Relaxed structures: P-4m2 AlInP2(001) [zincblende (100)] on P42/mnm TiO2(100)

6 cells of AlInP2(001) on 7 of TiO2(100), with [1-10] along [01-1]; the film is strained by +2.7% and −3.6% in the plane and +0.7% along its normal. The learned potential PET-MAD placed the film on the substrate, for up to three pairs of terminations. DFT then relaxed up to 6 Å on each side of the interface, with the rest of the substrate held and the rest of the film rigid, and the same atoms of each slab alone.

The strained slab of P-4m2 AlInP2(001) [zincblende (100)] alone (24 Al, 24 In and 48 P atoms), relaxed in r2SCAN+rVV10:
96
Lattice="2.9574 4.5875 0 -14.787 9.175 0 0 0 33.6" pbc="T T F"
In -10.293 8.438 6.449
In -0.435 2.321 6.451
In -5.364 5.381 6.45
P -4.816 3.106 6.837
P -0.983 4.596 6.837
P -9.746 6.163 6.836
P -5.911 7.656 6.837
P -14.674 9.221 6.838
P -10.841 10.712 6.835
Al -2.899 3.851 8.178
Al 1.044 4.614 8.218
Al -7.829 6.909 8.176
Al -3.885 7.674 8.217
Al -12.757 9.967 8.177
Al -8.814 10.731 8.216
P -2.392 1.952 9.533
P 1.523 2.689 9.532
P -7.321 5.012 9.533
P -3.406 5.749 9.532
P -12.249 8.069 9.533
P -8.335 8.807 9.532
In -0.434 2.321 11.084
In -5.363 5.379 11.084
In -1.42 6.144 11.063
In -10.292 8.437 11.084
In -6.349 9.202 11.063
In -11.278 12.26 11.062
P 0.059 0.409 12.649
P -4.87 3.467 12.649
P -0.927 4.232 12.649
P -9.799 6.526 12.649
P -5.856 7.29 12.649
P -10.785 10.349 12.649
Al -2.898 3.849 13.94
Al 1.045 4.614 13.94
Al -7.827 6.908 13.94
Al -3.884 7.672 13.94
Al -12.757 9.966 13.94
Al -8.813 10.73 13.94
P -2.408 1.937 15.26
P 1.535 2.702 15.26
P -7.337 4.995 15.26
P -3.394 5.76 15.26
P -12.266 8.054 15.26
P -8.323 8.818 15.26
In -0.437 2.321 16.802
In -5.366 5.379 16.802
In -1.422 6.144 16.802
In -10.295 8.437 16.802
In -6.351 9.202 16.802
In -11.28 12.26 16.802
P 0.059 0.409 18.375
P -4.87 3.467 18.375
P -0.927 4.232 18.375
P -9.799 6.526 18.375
P -5.856 7.29 18.375
P -10.785 10.349 18.375
Al -2.898 3.849 19.666
Al 1.045 4.614 19.666
Al -7.827 6.908 19.666
Al -3.884 7.672 19.666
Al -12.757 9.966 19.666
Al -8.813 10.73 19.666
P -2.408 1.937 20.986
P 1.535 2.702 20.986
P -7.337 4.995 20.986
P -3.394 5.76 20.986
P -12.266 8.054 20.986
P -8.323 8.818 20.986
In -0.437 2.321 22.529
In -5.366 5.379 22.529
In -1.422 6.144 22.529
In -10.295 8.437 22.529
In -6.351 9.202 22.529
In -11.28 12.26 22.529
P 0.053 0.391 24.097
P -4.876 3.449 24.097
P -0.921 4.251 24.098
P -9.805 6.508 24.097
P -5.85 7.309 24.098
P -10.779 10.367 24.098
Al -2.9 3.853 25.391
Al 1.045 4.617 25.431
Al -7.829 6.911 25.391
Al -3.884 7.675 25.431
Al -12.758 9.97 25.391
Al -8.813 10.734 25.431
P -2.073 2.041 26.794
P 1.204 2.607 26.788
P -7.002 5.099 26.794
P -3.725 5.665 26.788
P -11.931 8.157 26.794
P -8.654 8.723 26.788
In -1.417 6.135 27.095
In -6.346 9.193 27.095
In -11.275 12.252 27.095
